Relaxed point defects in InSbSi2Te6 (P312)

Each is one defect in a periodic cell, named by the atoms that it adds and removes. Nearby atoms may have rearranged, and its site needn't be the most stable one. Unless it was free, the lattice is the bulk crystal's, which may come from another functional.

One In vacancy (In5Sb6Si12Te36, net moment 1.4 μB), relaxed in r2SCAN+rVV10:
59
Lattice="-10.6726 -6.1618 0 10.6726 -6.1618 0 -21.3451 0 14.5302" pbc="T T T"
Sb -3.343 -10.146 0
Sb 3.343 -10.146 0
Sb 0 -4.355 0
In -3.558 -2.054 0.034
Si -10.72 -6.196 1.158
Si 3.611 -6.186 1.158
Si -3.564 -6.103 1.158
Te -1.092 -10.236 1.936
Te -4.755 -8.203 1.896
Te 2.295 -8.151 1.936
Te -1.203 -6.26 1.936
Te -8.306 -6.178 1.896
Te 6.017 -6.124 1.902
Te -4.82 -4.05 1.902
Te 2.389 -4.104 1.896
Te -1.197 -2.149 1.902
Te -5.96 -10.234 5.32
Te -9.441 -8.207 5.32
Te -2.322 -8.209 5.318
Te -13.068 -6.212 5.323
Te -5.945 -6.206 5.32
Te 1.167 -6.209 5.318
Te -9.518 -4.068 5.318
Te -2.404 -4.062 5.323
Te -5.874 -2.049 5.323
Si -17.787 -6.166 6.107
Si -10.677 -6.16 6.107
Si -3.554 -6.159 6.107
Sb -10.673 -10.267 7.265
In -14.23 -8.216 7.263
In -7.115 -8.216 7.267
Sb -14.232 -4.109 7.265
Sb -7.113 -4.109 7.265
In -10.673 -2.054 7.265
Si -17.791 -6.159 8.423
Si -10.668 -6.16 8.423
Si -3.558 -6.166 8.423
Te -15.386 -10.234 9.21
Te -19.024 -8.209 9.212
Te -11.904 -8.207 9.21
Te -22.512 -6.209 9.212
Te -15.4 -6.206 9.21
Te -8.278 -6.212 9.208
Te -18.941 -4.062 9.208
Te -11.827 -4.068 9.212
Te -15.471 -2.049 9.208
Te -20.253 -10.236 12.594
Te -23.64 -8.151 12.594
Te -16.59 -8.203 12.634
Te -20.142 -6.26 12.594
Te -13.039 -6.178 12.634
Te -27.362 -6.124 12.628
Te -23.734 -4.104 12.634
Te -16.525 -4.05 12.628
Te -20.148 -2.149 12.628
Si -24.956 -6.186 13.372
Si -10.625 -6.196 13.372
Si -17.782 -6.103 13.372
In -17.788 -2.054 14.496
